Relaxed crystal structures

CsSnICl2 (P4/mbm), relaxed in r2SCAN+rVV10:
{"group": "P4/mbm", "cell": {"a": 7.699, "c": 6.218}, "sites": [["Cs", "2c", 0, 0.5, 0.5], ["Sn", "2a", 0, 0, 0], ["I", "2b", 0, 0, 0.5], ["Cl", "4g", 0.1867, 0.6867, 0]]}

RbSnIBr2 (P4/mbm), relaxed in r2SCAN+rVV10:
{"group": "P4/mbm", "cell": {"a": 7.883, "c": 6.222}, "sites": [["Rb", "2c", 0, 0.5, 0.5], ["Sn", "2a", 0, 0, 0], ["I", "2b", 0, 0, 0.5], ["Br", "4g", 0.1722, 0.6722, 0]]}

CsSnBrCl2 (P4/mbm), relaxed in r2SCAN+rVV10:
{"group": "P4/mbm", "cell": {"a": 7.667, "c": 5.866}, "sites": [["Cs", "2c", 0, 0.5, 0.5], ["Sn", "2a", 0, 0, 0], ["Br", "2b", 0, 0, 0.5], ["Cl", "4g", 0.1913, 0.6913, 0]]}

CsSnICl2 (Pmc21), relaxed in r2SCAN+rVV10:
{"group": "Pmc2_1", "cell": {"a": 6.25, "b": 7.866, "c": 7.771}, "sites": [["Cs", "2a", 0, 0.7382, 0], ["Sn", "2b", 0.5, 0.2534, 0.0218], ["I", "2a", 0, 0.2402, 0.0012], ["Cl", "2b", 0.5, 0.5449, 0.1704], ["Cl", "2b", 0.5, 0.1036, 0.3166]]}

CsSnIBr2 (Pmc21), relaxed in r2SCAN:
{"group": "Pmc2_1", "cell": {"a": 6.313, "b": 8.2, "c": 8.198}, "sites": [["Cs", "2a", 0, 0.7461, 0], ["Sn", "2b", 0.5, 0.2551, 0.0191], ["I", "2a", 0, 0.248, 0], ["Br", "2b", 0.5, 0.5494, 0.1805], ["Br", "2b", 0.5, 0.0805, 0.3069]]}

CsSnIBr2 (Pmc21), relaxed in r2SCAN+rVV10:
{"group": "Pmc2_1", "cell": {"a": 6.251, "b": 8.017, "c": 8.029}, "sites": [["Cs", "2a", 0, 0.7476, 0], ["Sn", "2b", 0.5, 0.2519, 0.0088], ["I", "2a", 0, 0.2482, -0.0002], ["Br", "2b", 0.5, 0.5587, 0.1837], ["Br", "2b", 0.5, 0.0716, 0.313]]}

CsSnBr2Cl (Pmc21), relaxed in r2SCAN+rVV10:
{"group": "Pmc2_1", "cell": {"a": 5.865, "b": 7.82, "c": 7.954}, "sites": [["Cs", "2a", 0, 0.7693, 0.003], ["Sn", "2b", 0.5, 0.2699, -0.0193], ["Br", "2a", 0, 0.2717, -0.0156], ["Cl", "2b", 0.5, 0.5571, 0.1522], ["Br", "2b", 0.5, 0.0625, 0.2688]]}

Cs2Sn2IBr5 (P4/mbm), relaxed in r2SCAN+rVV10:
{"group": "P4/mbm", "cell": {"a": 8.032, "c": 12.109}, "sites": [["Cs", "2c", 0, 0.5, 0.5], ["Cs", "2d", 0, 0.5, 0], ["Sn", "4e", 0, 0, 0.2587], ["I", "2a", 0, 0, 0], ["Br", "2b", 0, 0, 0.5], ["Br", "8k", 0.1922, 0.6922, 0.2556]]}

CsSnI2Cl (Pmc21), relaxed in r2SCAN+rVV10:
{"group": "Pmc2_1", "cell": {"a": 6.246, "b": 7.981, "c": 8.341}, "sites": [["Cs", "2a", 0, 0.7828, 0.015], ["Sn", "2b", 0.5, 0.293, -0.0254], ["I", "2a", 0, 0.2909, -0.0198], ["Cl", "2b", 0.5, 0.5727, 0.1323], ["I", "2b", 0.5, 0.0668, 0.2625]]}

CsSnI2Cl (Pnma), relaxed in r2SCAN+rVV10:
{"group": "Pnma", "cell": {"a": 9.456, "b": 4.589, "c": 17.793}, "sites": [["Cs", "4c", 0.9095, 0.25, 0.1592], ["Sn", "4c", 0.0915, 0.25, 0.5761], ["I", "4c", 0.2067, 0.25, 1.0032], ["Cl", "4c", 0.036, 0.25, 0.3586], ["I", "4c", 0.2799, 0.25, 0.7042]]}

CsSnI2Cl (Pnma), relaxed in r2SCAN+rVV10:
{"group": "Pnma", "cell": {"a": 10.041, "b": 4.61, "c": 17.372}, "sites": [["Cs", "4c", 0.9224, 0.25, 0.1777], ["Sn", "4c", 0.1559, 0.25, 0.5701], ["I", "4c", 0.1621, 0.25, 0.004], ["I", "4c", 0.0484, 0.25, 0.3781], ["Cl", "4c", 0.2796, 0.25, 0.7019]]}

CsSnI2Cl (Pnma), relaxed in r2SCAN+rVV10:
{"group": "Pnma", "cell": {"a": 8.649, "b": 10.798, "c": 8.82}, "sites": [["Cs", "4c", 0.0271, 0.25, 1.0361], ["Sn", "4b", 0, 0, 0.5], ["Cl", "4c", 0.4807, 0.25, 0.0713], ["I", "8d", 0.2627, 0.0401, 0.7377]]}
